Relaxed surfaces of CsS3Cu4 (P4/mmm)

Miller indices refer to the conventional cell with roughly a = 3.9 Å, c = 9.5 Å. A slab's termination, or an adsorbate's site, needn't be the most stable one. Unless it was free, the lattice is the bulk crystal's, which may come from another functional.

A (102) slab (4 Cs, 16 Cu and 12 S atoms), relaxed in r2SCAN+rVV10:
32
Lattice="3.9207 0 0 0 12.3958 0 0 0 27.2911" pbc="T T F"
S 0 3.818 8.825
Cu 0 6.088 8.849
S 1.96 0.498 8.965
Cu 1.96 2.753 9.003
S 1.96 7.108 9.023
Cs 0 9.99 8.975
Cu 0 1.309 9.756
Cu 1.96 5.179 10.176
Cu 1.96 0.1 11.214
Cu 0 3.802 11.168
S 1.96 10.364 11.99
S 0 1.24 12.169
Cs 0 7.508 12.184
S 1.96 4.461 12.276
Cu 0 11.326 12.717
Cu 1.96 2.295 12.988
Cu 1.96 10.095 14.303
Cu 0 1.064 14.574
S 1.96 7.929 15.015
Cs 0 4.882 15.107
S 0 11.15 15.122
S 1.96 2.027 15.301
Cu 0 8.588 16.123
Cu 1.96 12.29 16.077
Cu 1.96 7.211 17.115
Cu 0 11.081 17.535
Cs 0 2.4 18.316
S 1.96 5.282 18.268
Cu 1.96 9.637 18.289
S 1.96 11.892 18.326
Cu 0 6.302 18.442
S 0 8.572 18.466

A (101) slab (6 Cs, 24 Cu and 18 S atoms), relaxed in r2SCAN+rVV10 with the first 18 atoms held:
48
Lattice="7.8415 0 0 0 10.3701 0 0 0 27.2692" pbc="T T F"
Cs 0 8.888 11.82
Cs 3.921 8.888 11.82
Cu 0 5.021 12.358
Cu 3.921 5.021 12.358
S 1.96 6.118 12.806
S 5.881 6.118 12.806
Cu 1.96 1.643 13.096
Cu 5.881 1.643 13.096
S 0 2.962 13.635
S 3.921 2.962 13.635
Cu 1.96 4.28 14.173
Cu 5.881 4.28 14.173
S 1.96 10.175 14.463
S 5.881 10.175 14.463
Cu 0 0.902 14.911
Cu 3.921 0.902 14.911
Cs 0 7.405 15.449
Cs 3.921 7.405 15.449
Cs 0 10.357 8.099
S 1.949 7.579 8.97
S 5.892 7.579 8.97
Cu 0 6.57 9.064
Cu 3.921 6.615 9.058
S 0 4.422 9.777
S 3.921 4.459 9.818
Cu 1.96 3.435 10.21
Cu 5.882 3.435 10.21
Cu 1.967 5.982 10.58
Cu 5.875 5.982 10.58
S 1.957 1.267 10.782
S 5.885 1.267 10.782
Cu 3.921 2.252 11.307
Cu 0 2.261 11.36
Cu 3.921 3.662 15.909
Cu 0 3.671 15.962
S 1.964 4.656 16.487
S 5.878 4.656 16.487
Cu 1.954 10.312 16.689
Cu 5.888 10.312 16.689
Cu 1.961 2.488 17.059
Cu 5.88 2.488 17.059
S 0 1.464 17.451
S 3.921 1.501 17.492
Cu 0 9.678 18.211
Cu 3.921 9.723 18.205
S 1.971 8.714 18.3
S 5.87 8.714 18.3
Cs 3.921 5.937 19.17

A (001) slab (4 Cs, 16 Cu and 12 S atoms), relaxed in r2SCAN+rVV10:
32
Lattice="5.5448 0 0 0 5.5448 0 0 0 35.5807" pbc="T T F"
Cs 0 0 8.504
S 2.772 0 10.371
S 0 2.772 10.371
Cu 1.414 1.414 11.565
Cu 4.131 1.414 11.565
Cu 1.414 4.131 11.565
Cu 4.131 4.131 11.565
S 0 0 12.973
S 2.772 2.772 13.005
Cu 1.376 1.376 14.412
Cu 4.169 1.376 14.412
Cu 1.376 4.169 14.412
Cu 4.169 4.169 14.412
S 2.772 0 15.6
S 0 2.772 15.6
Cs 0 0 17.794
Cs 2.772 2.772 17.786
S 2.772 0 19.981
S 0 2.772 19.981
Cu 1.397 1.397 21.169
Cu 4.148 1.397 21.169
Cu 1.397 4.148 21.169
Cu 4.148 4.148 21.169
S 0 0 22.575
S 2.772 2.772 22.608
Cu 1.358 1.358 24.016
Cu 4.186 1.358 24.016
Cu 1.358 4.186 24.016
Cu 4.186 4.186 24.016
S 2.772 0 25.21
S 0 2.772 25.21
Cs 2.772 2.772 27.077

A (103) slab (10 Cs, 40 Cu and 30 S atoms), relaxed in r2SCAN+rVV10 with the first 26 atoms held:
80
Lattice="7.8415 0 0 0 15.1828 0 0 0 28.7758" pbc="T T F"
S 1.96 6.204 12.691
S 5.881 6.204 12.691
Cu 1.96 3.936 13.012
Cu 5.881 3.936 13.012
Cs 0 9.108 13.148
Cs 3.921 9.108 13.148
Cu 1.96 14.28 13.285
Cu 5.881 14.28 13.285
S 1.96 12.012 13.606
S 5.881 12.012 13.606
Cu 0 2.417 14.251
Cu 3.921 2.417 14.251
S 0 15.181 14.388
S 3.921 15.181 14.388
Cu 0 12.762 14.524
Cu 3.921 12.762 14.524
S 1.96 3.166 15.17
S 5.881 3.166 15.17
Cu 1.96 0.898 15.491
Cu 5.881 0.898 15.491
Cs 0 6.07 15.627
Cs 3.921 6.07 15.627
Cu 1.96 11.243 15.764
Cu 5.881 11.243 15.764
S 1.96 8.975 16.085
S 5.881 8.975 16.085
Cs 0 0.287 8.184
S 1.936 2.933 8.69
S 5.905 2.933 8.69
Cu 2.019 5.12 9.168
Cu 5.823 5.12 9.168
S 0 6.154 9.182
S 3.921 6.273 9.188
Cu 3.921 3.417 9.567
Cu 3.921 8.507 9.602
Cu 0 3.661 9.651
Cu 0 8.372 9.655
S 1.942 9.396 9.998
S 5.9 9.396 9.998
Cs 3.921 12.207 10.649
Cu 2.03 7.252 10.718
Cu 5.812 7.252 10.718
Cu 1.958 2.087 10.822
Cu 5.883 2.087 10.822
Cs 0 12.137 10.751
S 1.951 14.999 11.105
S 5.891 14.999 11.105
Cu 3.921 5.634 11.492
Cu 0 5.843 11.483
Cu 0 0.644 12.043
Cu 3.921 0.631 11.986
S 0 3.003 11.968
S 3.921 3.018 11.953
Cu 3.921 14.535 16.733
S 0 12.161 16.823
S 3.921 12.176 16.808
Cu 0 14.547 16.79
Cu 3.921 9.336 17.293
Cu 0 9.545 17.284
S 1.97 0.179 17.67
S 5.871 0.179 17.67
Cs 3.921 3.041 18.024
Cu 1.963 13.091 17.953
Cu 5.879 13.091 17.953
Cs 0 2.972 18.127
Cu 1.891 7.927 18.058
Cu 5.95 7.927 18.058
S 1.979 5.782 18.778
S 5.863 5.782 18.778
Cu 3.921 6.806 19.121
Cu 3.921 11.518 19.125
Cu 0 6.672 19.174
Cu 0 11.762 19.209
S 0 8.905 19.588
S 3.921 9.024 19.594
Cu 1.902 10.058 19.608
Cu 5.939 10.058 19.608
S 1.984 12.246 20.086
S 5.857 12.246 20.086
Cs 3.921 14.891 20.592
